Relaxed structures from a DFT study of an O vacancy near the interface of SiO2 on Si(110)

They can include metastable forms and reference structures, such as a clean host or a free molecule. Learned potentials proposed many of the starting structures, and made any amorphous part.

A periodic cell (H6O72Si152), relaxed in HSE06:
230
Lattice="10.8886 0 0 0 11.5491 0 -0.1241 0.8352 31.0585" pbc="T T T"
Si 8.154 9.94 0.521
Si 7.934 2.166 0.619
Si 1.541 4.1 0.558
Si 7.98 6.08 0.633
Si 1.572 0.331 0.704
Si 2.927 6.02 0.71
Si 1.526 7.877 0.724
Si 2.772 9.87 0.741
Si 6.664 0.188 0.761
Si 2.953 2.225 0.787
Si 6.741 8.069 0.802
Si 6.693 4.139 0.877
Si 9.527 2.201 2.422
Si 0.05 4.118 2.44
Si 9.548 6.046 2.44
Si 0.043 0.303 2.517
Si 0.023 7.965 2.537
Si 9.569 9.916 2.453
Si 5.417 0.235 2.73
Si 4.145 6.042 2.705
Si 5.457 8.004 2.748
Si 4.054 9.881 2.706
Si 4.122 2.199 2.786
Si 5.449 4.116 2.816
Si 8.226 2.194 4.444
Si 1.327 0.277 4.516
Si 1.332 4.128 4.459
Si 8.23 6.047 4.451
Si 2.691 6.056 4.536
Si 1.326 7.974 4.518
Si 8.236 9.902 4.451
Si 6.866 0.265 4.552
Si 2.677 2.199 4.596
Si 6.89 4.122 4.613
Si 6.879 7.979 4.581
Si 2.676 9.898 4.577
Si 9.541 2.197 6.407
Si 0.003 4.127 6.41
Si 4.091 6.051 6.441
Si 9.539 6.052 6.415
Si 9.539 9.899 6.423
Si 0.001 0.273 6.453
Si 5.463 0.274 6.453
Si 4.093 2.201 6.473
Si 5.462 4.127 6.481
Si 0.002 7.974 6.457
Si 5.464 7.976 6.469
Si 4.091 9.9 6.463
Si 8.165 2.202 8.334
Si 1.372 4.126 8.338
Si 8.163 6.053 8.34
Si 8.163 9.898 8.348
Si 1.375 0.273 8.37
Si 6.805 0.276 8.379
Si 2.733 2.201 8.386
Si 6.805 4.127 8.398
Si 2.736 6.052 8.366
Si 1.376 7.976 8.374
Si 6.802 7.976 8.4
Si 2.739 9.899 8.394
Si 4.082 2.2 10.309
Si 9.528 2.2 10.257
Si -0.002 4.13 10.257
Si 5.441 4.128 10.313
Si 4.085 6.054 10.297
Si 9.527 6.057 10.26
Si 0.007 7.977 10.296
Si 5.447 7.978 10.331
Si 4.085 9.899 10.328
Si 9.53 9.897 10.274
Si 0 11.822 10.285
Si 5.444 11.824 10.302
Si 2.697 2.199 12.21
Si 8.161 2.198 12.18
Si 1.35 4.136 12.187
Si 6.807 4.13 12.222
Si 2.716 6.058 12.209
Si 8.167 6.058 12.187
Si 1.354 7.981 12.239
Si 8.179 9.898 12.207
Si 1.348 11.816 12.219
Si 6.81 11.813 12.214
Si 6.807 7.987 12.26
Si 2.719 9.902 12.254
Si 4.084 2.184 14.101
Si 9.537 2.195 14.082
Si -0.012 4.128 14.106
Si 5.421 4.117 14.127
Si 4.096 6.076 14.117
Si 9.516 6.065 14.107
Si -0.009 11.817 14.146
Si 5.435 11.824 14.127
Si -0.006 7.981 14.173
Si 5.435 7.999 14.194
Si 4.053 9.906 14.207
Si 9.511 9.893 14.153
Si 1.472 4.109 15.933
Si 2.781 2.166 16.039
Si 8.221 2.202 16.012
Si 6.799 4.096 16.023
Si 2.722 6.073 16.011
Si 8.081 6.056 15.968
Si 8.088 9.91 16.042
Si 6.793 11.857 16.041
Si 1.303 7.974 16.145
Si 1.334 11.851 16.085
Si 6.713 7.992 16.185
Si 2.678 9.902 16.157
Si 0.182 4.198 17.831
Si 9.504 5.937 17.791
Si 9.645 2.337 17.914
Si 4.039 5.978 17.946
Si 4.132 2.185 17.978
Si 5.469 4.108 17.971
Si 10.668 7.969 17.99
Si 9.413 9.98 17.96
Si -0.038 11.829 18.022
Si 5.465 11.8 17.986
Si 3.991 9.983 18.146
Si 5.277 7.942 18.151
O 8.623 2.766 19.138
O 8.605 5.506 19.113
H 3.229 2.202 19.166
O 6.384 4.121 19.346
O 1.003 4.339 19.267
O 3.114 5.91 19.301
O 6.426 11.716 19.321
O 8.542 10.135 19.358
O 0.869 11.621 19.38
O 3.131 10.3 19.529
O 6.052 7.674 19.597
Si 7.96 4.138 19.696
Si 1.908 5.322 20.187
Si 0.284 7.919 20.27
Si 1.764 10.666 20.337
Si 7.418 10.861 20.262
O 1.058 9.268 20.716
O 1.053 6.568 20.751
H 9.859 7.929 20.938
Si 6.09 8.191 21.123
O 6.644 9.706 21.085
O 8.238 4.135 21.262
O 8.032 11.891 21.344
O 2.479 4.504 21.442
O 1.928 11.447 21.731
O 4.624 8.222 21.82
O 6.974 7.217 22.084
O 3.036 2.091 22.36
O 4.906 3.944 22.381
Si 3.308 3.672 22.521
Si 8.671 4.578 22.731
Si 7.654 0.805 22.847
O 9.141 6.134 22.822
Si 2.037 0.963 22.938
O 6.546 1.971 22.868
O 9.908 3.688 23.234
Si 8.069 7.26 23.291
O 0.654 1.661 23.41
Si 6.021 3.386 23.426
Si 4.438 8.332 23.425
O 8.404 8.844 23.49
O 8.985 1.258 23.614
O 7.312 4.346 23.603
O 7.001 11.126 23.634
O 3.219 9.305 23.78
Si 10.173 2.274 23.975
O 2.866 4.038 24.044
O 4.054 6.87 24.028
O 5.82 8.881 24.08
Si 7.222 9.678 24.265
O 2.643 11.781 24.253
H 0.395 9.172 24.581
O 0.786 10.043 24.627
O 7.773 6.83 24.845
Si 2.378 10.268 24.769
O 5.257 3.273 24.862
Si 3.793 3.783 25.355
O 10.13 2.545 25.581
Si 3.549 6.707 25.563
O 1.961 7.032 25.698
O 7.601 9.881 25.824
O 10.251 7.121 25.89
O 9.014 4.867 26.098
O 3.888 5.221 26.105
Si 8.771 6.46 26.067
O 3.117 2.667 26.3
O 2.869 10.028 26.301
O 4.352 7.832 26.387
H 6.777 12.22 26.42
Si 9.449 3.451 26.737
Si 0.736 7.089 26.749
Si 6.806 10.835 26.886
O 5.313 10.263 26.991
Si 4.07 9.27 27.077
O 8.136 2.78 27.411
O 8.138 7.029 27.436
O 1.231 1.315 27.697
O 0.801 8.403 27.67
Si 2.539 2.274 27.751
O 0.864 5.848 27.75
O 10.445 3.668 27.995
O 7.444 10.769 28.371
O 2.127 3.653 28.494
O 3.671 1.502 28.619
Si 0.77 4.515 28.631
O 3.836 8.88 28.635
O 7.296 4.938 28.652
O 9.735 12 28.75
O 5.913 2.795 28.818
Si 7.422 3.348 28.751
Si 7.4 6.528 28.776
O 5.912 7.159 28.865
O 9.598 9.419 28.945
Si 0.456 12.123 28.912
Si 0.308 9.183 28.976
O 1.048 10.622 29.022
Si 8.772 10.778 29.272
Si 4.751 7.984 29.634
Si 4.767 2.059 29.669
O 8.28 2.959 30.079
O 8.297 6.898 30.083
O 0.561 4.875 30.192
O 0.7 1.355 30.301
O 0.634 8.416 30.348
O 3.775 6.968 30.431
O 5.483 0.901 30.539
H 3.562 10.717 30.637
O 4.003 3.063 30.679
O 5.492 8.985 30.657
H 5.602 5.032 30.811

A periodic cell (H12O145Si304, charge +2), relaxed in HSE06:
461
Lattice="10.8886 11.5491 0 -10.8886 11.5491 0 -0.1241 0.8352 31.0585" pbc="T T T"
Si -9.536 11.814 0.436
Si 1.484 4.081 0.511
Si 1.499 15.616 0.516
Si -2.961 6.062 0.626
Si -8.254 9.852 0.645
Si 1.484 11.836 0.622
Si 7.93 13.724 0.614
Si 2.787 17.598 0.632
Si 1.321 19.447 0.619
Si 2.838 6.013 0.711
Si 1.422 7.868 0.663
Si 2.707 9.84 0.72
Si -8.081 13.692 0.692
Si -2.984 13.67 0.654
Si -2.932 17.549 0.678
Si -4.239 8.011 0.843
Si -2.84 9.891 0.787
Si -4.288 11.72 0.835
Si 6.621 11.777 0.802
Si 2.893 13.718 0.757
Si 6.633 15.669 0.836
Si 6.651 7.919 0.931
Si -4.256 15.629 0.871
Si 7.842 9.864 1.194
Si -0.005 0.309 2.436
Si -1.416 2.192 2.437
Si -0.001 4.108 2.417
Si -1.403 6.026 2.437
Si -1.408 13.718 2.449
Si 0.017 15.623 2.43
Si -0.029 7.938 2.537
Si -0.009 11.819 2.494
Si -1.387 17.542 2.481
Si -6.96 9.866 2.643
Si -1.373 9.884 2.607
Si -0.023 19.451 2.563
Si 4.036 5.991 2.722
Si -5.556 7.982 2.749
Si 3.973 9.86 2.701
Si -5.587 11.765 2.75
Si -6.921 13.693 2.736
Si 4.006 17.59 2.66
Si -1.298 21.438 2.665
Si 5.336 11.768 2.777
Si 4.039 13.741 2.774
Si -5.55 15.606 2.783
Si 5.357 15.671 2.764
Si 5.331 7.959 2.855
Si -2.731 6.037 4.443
Si 8.155 13.745 4.447
Si 1.259 4.106 4.46
Si 1.276 7.947 4.521
Si -2.736 9.881 4.54
Si -9.62 11.812 4.473
Si 1.274 11.809 4.505
Si -2.732 13.714 4.454
Si 1.276 15.648 4.467
Si -2.734 17.543 4.469
Si 2.635 17.569 4.549
Si 1.284 19.49 4.536
Si 2.624 6.025 4.577
Si 6.817 7.935 4.634
Si -4.102 7.96 4.576
Si -8.278 9.88 4.556
Si 2.618 9.879 4.594
Si 8.142 9.881 4.586
Si -4.108 11.794 4.563
Si 6.803 11.812 4.585
Si -8.281 13.734 4.602
Si 2.627 13.724 4.613
Si -4.099 15.625 4.593
Si 6.799 15.67 4.58
Si -0.055 0.267 6.428
Si -1.411 2.189 6.409
Si -0.061 4.119 6.414
Si -1.415 6.043 6.412
Si -6.855 9.885 6.45
Si -1.41 13.723 6.417
Si -0.052 15.646 6.419
Si -1.41 17.569 6.427
Si 4.042 17.579 6.449
Si 4.04 6.023 6.469
Si -5.484 7.959 6.478
Si -0.052 7.958 6.463
Si 5.404 7.951 6.518
Si -1.406 9.882 6.476
Si 4.042 9.882 6.477
Si -5.485 11.809 6.471
Si -0.052 11.805 6.453
Si 5.405 11.812 6.486
Si -6.854 13.732 6.477
Si 4.044 13.74 6.488
Si -5.48 15.649 6.493
Si 5.415 15.661 6.482
Si -0.055 19.491 6.467
Si -1.386 21.429 6.5
Si 1.321 4.116 8.342
Si -2.77 6.045 8.348
Si 8.123 13.741 8.346
Si 1.325 15.66 8.347
Si 2.69 6.037 8.393
Si -4.133 7.966 8.406
Si 1.332 7.962 8.381
Si 6.762 7.958 8.436
Si -8.199 9.887 8.385
Si -2.77 9.886 8.392
Si 2.693 9.886 8.41
Si 8.114 9.886 8.402
Si -9.56 11.814 8.352
Si -4.129 11.811 8.393
Si 1.332 11.811 8.374
Si 6.764 11.816 8.402
Si -8.205 13.741 8.393
Si -2.766 13.733 8.354
Si 2.688 13.738 8.402
Si -4.126 15.656 8.409
Si 6.766 15.666 8.399
Si -2.77 17.582 8.359
Si 2.691 17.583 8.375
Si 1.333 19.507 8.379
Si -1.391 2.194 10.263
Si -0.036 4.125 10.269
Si 4.053 6.044 10.317
Si -1.394 6.051 10.265
Si -5.479 7.97 10.337
Si -0.023 7.969 10.311
Si -6.841 9.892 10.32
Si -1.387 9.889 10.3
Si 4.051 9.891 10.344
Si -10.92 11.817 10.282
Si -5.482 11.815 10.314
Si -0.029 11.813 10.301
Si 5.408 11.817 10.325
Si -6.843 13.741 10.314
Si -1.391 13.738 10.273
Si 4.048 13.743 10.321
Si -5.481 15.665 10.329
Si -0.036 15.668 10.273
Si 5.409 15.669 10.319
Si -1.393 17.596 10.271
Si 4.051 17.594 10.3
Si -0.025 19.516 10.307
Si -1.384 21.439 10.304
Si 5.411 7.969 10.366
Si 1.33 4.134 12.195
Si -2.745 6.056 12.195
Si 2.698 6.053 12.235
Si -2.731 9.894 12.228
Si 8.154 9.897 12.231
Si -9.561 11.814 12.216
Si -4.101 11.809 12.22
Si 1.328 11.812 12.237
Si 6.788 11.812 12.231
Si -8.213 13.747 12.222
Si -2.749 13.741 12.2
Si 2.674 13.744 12.227
Si 8.139 13.746 12.188
Si -4.101 15.673 12.234
Si 1.326 15.679 12.199
Si 6.786 15.676 12.225
Si -2.747 17.603 12.196
Si 2.692 17.601 12.216
Si 1.333 19.526 12.243
Si -4.105 7.984 12.259
Si 1.335 7.975 12.251
Si 6.785 7.984 12.289
Si -8.193 9.899 12.253
Si 2.697 9.897 12.277
Si -1.36 2.201 14.083
Si -0.018 4.135 14.119
Si -1.383 6.068 14.112
Si 4.092 6.075 14.139
Si -5.464 11.826 14.134
Si 5.419 11.825 14.147
Si -6.809 13.74 14.106
Si -1.366 13.741 14.103
Si 4.07 13.734 14.116
Si -0.029 15.675 14.122
Si 5.408 15.666 14.134
Si -1.386 17.614 14.106
Si 4.084 17.623 14.116
Si -0.021 23.371 14.146
Si -5.468 7.999 14.193
Si -0.011 7.98 14.191
Si 5.425 8 14.234
Si -6.845 9.908 14.201
Si -1.384 9.893 14.164
Si 4.042 9.906 14.23
Si -0.018 11.816 14.172
Si -5.469 15.669 14.15
Si -0.02 19.529 14.178
Si -1.388 21.445 14.164
Si 1.482 4.126 15.944
Si 1.465 15.662 15.947
Si -2.811 6.062 15.976
Si 2.746 6.086 16.05
Si -2.803 9.913 16.046
Si 8.081 9.912 16.049
Si -4.097 11.86 16.044
Si -8.1 13.733 16.046
Si -2.668 13.755 16.041
Si 8.214 13.757 16.009
Si 6.794 15.65 16.029
Si -2.805 17.613 15.973
Si 2.717 17.623 16.011
Si -8.216 9.909 16.148
Si -9.542 11.866 16.072
Si 1.332 11.852 16.118
Si 6.79 11.861 16.053
Si 2.773 13.72 16.057
Si -4.088 15.652 16.054
Si 1.306 19.527 16.14
Si -4.178 7.997 16.176
Si 1.315 7.976 16.16
Si 6.714 7.993 16.231
Si 2.685 9.908 16.192
Si 0.186 4.207 17.835
Si -1.378 5.948 17.795
Si -1.367 17.507 17.783
Si -1.241 2.347 17.898
Si -1.233 13.896 17.945
Si 0.192 15.76 17.857
Si 4.045 17.536 17.939
Si -1.443 21.55 17.932
Si 4.067 5.997 18
Si -0.204 7.973 18.001
Si -1.469 9.973 17.958
Si -5.432 11.805 17.979
Si 5.475 11.82 18.009
Si -6.753 13.746 17.991
Si 4.131 13.746 17.993
Si -5.405 15.667 18.016
Si 5.473 15.665 17.982
Si -0.199 19.536 17.994
Si -0.021 23.4 17.999
Si -5.614 7.951 18.131
Si -6.906 9.989 18.138
Si -0.037 11.829 18.063
Si 5.311 7.961 18.241
Si 4.009 9.992 18.189
O -2.277 5.513 19.116
O 8.618 14.314 19.121
O -2.305 17.099 19.082
H -7.662 13.748 19.174
H 3.23 13.758 19.183
O -2.248 14.345 19.169
O 1.009 4.338 19.273
O 3.118 5.924 19.338
O -2.364 10.089 19.344
O 8.595 10.192 19.343
O -4.463 11.711 19.307
O 6.458 11.765 19.338
O 1.012 15.914 19.296
O 3.128 17.48 19.3
O -10.023 11.642 19.374
O 0.864 11.605 19.431
O -4.487 15.68 19.395
O 6.39 15.68 19.359
O -7.77 10.3 19.524
O -4.83 7.68 19.574
O 3.143 10.302 19.575
Si -2.917 4.14 19.687
O 6.084 7.75 19.714
Si -2.902 15.728 19.704
Si 1.908 5.315 20.203
Si -3.474 10.845 20.235
Si 7.5 10.945 20.246
Si 1.934 16.898 20.2
Si 0.292 7.912 20.284
Si -9.124 10.697 20.331
Si 0.31 19.494 20.276
Si 1.771 10.653 20.375
O 1.045 6.553 20.776
O 1.075 9.252 20.77
O 1.09 18.152 20.77
O 1.042 20.863 20.758
H -1.027 7.939 20.939
H -1.008 19.485 20.943
Si -4.824 8.196 21.096
O -4.261 9.71 21.077
O 6.793 9.812 21.149
Si 6.246 8.305 21.214
O -2.601 4.119 21.25
O -2.817 11.88 21.288
O 8.134 11.966 21.329
O -2.542 15.794 21.255
O 2.489 4.482 21.45
O 2.53 16.086 21.454
O -8.951 11.508 21.715
O -6.309 8.239 21.758
O 1.938 11.41 21.795
O 4.859 8.391 22.043
O -3.972 7.218 22.086
O -3.695 18.946 22.186
O 3.045 13.65 22.331
O -5.918 15.572 22.342
O -7.711 13.647 22.39
O 4.967 15.46 22.363
Si -7.505 15.247 22.509
Si 3.361 15.226 22.506
Si -2.161 4.632 22.694
Si -2.124 16.176 22.739
O -1.751 6.201 22.76
Si -3.21 12.385 22.769
Si 7.8 12.421 22.832
O -4.242 13.615 22.756
Si 2.066 12.532 22.949
Si -8.768 12.555 22.928
O 6.613 13.495 22.903
O -1.599 17.715 22.913
O -0.876 3.815 23.215
Si -2.839 7.297 23.257
O -0.938 15.229 23.257
O 0.786 1.787 23.417
Si -6.494 8.345 23.36
O -2.539 8.894 23.411
O 0.676 13.196 23.433
Si 6.097 14.939 23.408
Si -4.782 15.005 23.358
Si -2.64 18.847 23.41
O -3.945 11.195 23.544
O 9.136 12.917 23.539
O -3.502 4.349 23.582
Si 4.722 8.455 23.644
O -1.871 12.772 23.562
O -3.508 15.98 23.573
O -7.757 9.265 23.732
O 7.299 11.18 23.744
O -2.201 20.415 23.768
Si -0.596 2.403 23.942
O 2.972 4.082 24.039
O -5.136 8.955 24.009
O 3.546 9.46 24.015
H 0.577 9.657 23.969
Si -0.709 13.799 23.972
O 2.952 15.576 24.043
O 4.09 18.42 23.978
H 0.365 21.088 23.998
O 4.305 6.973 24.146
Si -3.727 9.739 24.16
O -8.231 11.755 24.232
O 2.683 11.847 24.29
O 6.114 8.993 24.385
Si 7.524 9.777 24.424
O -3.089 6.867 24.818
O 0.999 9.821 24.812
Si -8.53 10.249 24.754
O -5.513 14.851 24.806
O 0.76 21.502 24.765
Si 2.521 10.351 24.882
O 5.357 14.823 24.854
O -3.049 18.36 24.913
Si 3.899 15.347 25.342
Si -6.962 15.359 25.327
O 1.982 6.902 25.548
Si 3.603 18.247 25.514
O -0.719 2.618 25.55
Si 3.588 6.691 25.574
O -0.8 14.024 25.582
O 2.001 18.489 25.634
O -3.339 9.939 25.713
O -0.635 7.143 25.921
O -0.619 18.617 25.979
O -1.885 4.897 26.126
O 4.01 5.228 26.108
Si -2.12 6.497 26.064
O 7.927 10.308 26.092
O 4.005 16.786 26.078
Si -2.086 17.94 26.148
O -1.85 16.354 26.188
O -6.529 7.851 26.341
O -8.039 10.021 26.281
H -4.215 12.268 26.313
H 6.227 12.353 26.317
O -7.586 14.235 26.286
O 3.261 14.232 26.31
O 2.957 10.215 26.448
O 4.201 7.823 26.535
Si 0.8 7.031 26.649
Si -1.429 3.476 26.723
Si 0.814 18.485 26.716
Si -4.128 10.884 26.775
Si -1.439 14.904 26.775
Si -6.825 9.273 27.049
O -5.598 10.285 26.973
Si 6.569 11.089 26.953
O 5.433 10.031 27.069
Si 4.012 9.261 27.204
O -2.812 7.044 27.415
O 8.148 14.322 27.399
O -9.468 12.829 27.503
O -2.774 14.288 27.457
O -2.781 18.546 27.475
O 0.909 5.748 27.61
O 1.059 8.281 27.638
Si 8.922 10.649 27.627
O 1.397 12.788 27.578
O 0.928 17.16 27.601
O 9.952 11.866 27.704
Si -8.215 13.823 27.698
Si 2.661 13.774 27.722
O 0.982 19.685 27.776
O -0.426 3.608 27.986
O -0.406 15.04 28.014
O -3.388 10.809 28.208
O -1.291 20.899 28.237
O 7.52 11.148 28.27
O -1.007 11.963 28.35
O 2.155 3.595 28.478
O -1.175 9.367 28.496
Si -10.399 12.032 28.529
O 2.183 15.082 28.546
Si 0.801 4.476 28.568
O -7.056 8.879 28.603
O -7.156 13.01 28.61
O 3.788 12.977 28.582
Si 0.804 15.922 28.602
O -3.539 4.932 28.68
O -3.556 16.464 28.729
Si -3.516 6.533 28.766
O 3.836 8.939 28.77
Si 0.389 9.126 28.828
Si 0.554 12.064 28.751
Si -3.457 14.866 28.805
Si 7.458 14.892 28.759
Si -3.517 18.054 28.822
Si 0.255 20.662 28.794
O 1.018 22.077 28.755
O -5.031 7.098 28.861
O 5.877 7.132 28.896
O 1.133 10.562 28.926
Si -1.944 10.741 28.873
O 5.95 14.337 28.851
O -4.975 14.354 28.887
Si -6.171 7.971 29.613
Si 4.737 7.956 29.702
Si -6.11 13.568 29.703
Si 4.807 13.572 29.683
O -10.485 12.693 30.017
O 0.564 4.895 30.111
O -2.641 6.953 30.075
O -2.602 14.452 30.126
O 8.307 14.469 30.087
O 0.55 16.381 30.131
O -2.638 18.49 30.125
O 0.68 12.823 30.176
O 0.518 8.445 30.285
O 0.218 20.162 30.322
O 3.699 18.539 30.405
O 3.751 6.943 30.474
O -2.059 10.823 30.476
O 5.531 12.399 30.536
O -5.414 8.962 30.634
H -7.44 10.651 30.559
O -5.405 12.403 30.564
O 5.505 8.94 30.724
H 3.54 10.697 30.652
O -6.933 14.545 30.693
O 3.997 14.524 30.696
H -5.312 16.544 30.777
H 5.563 16.546 30.753
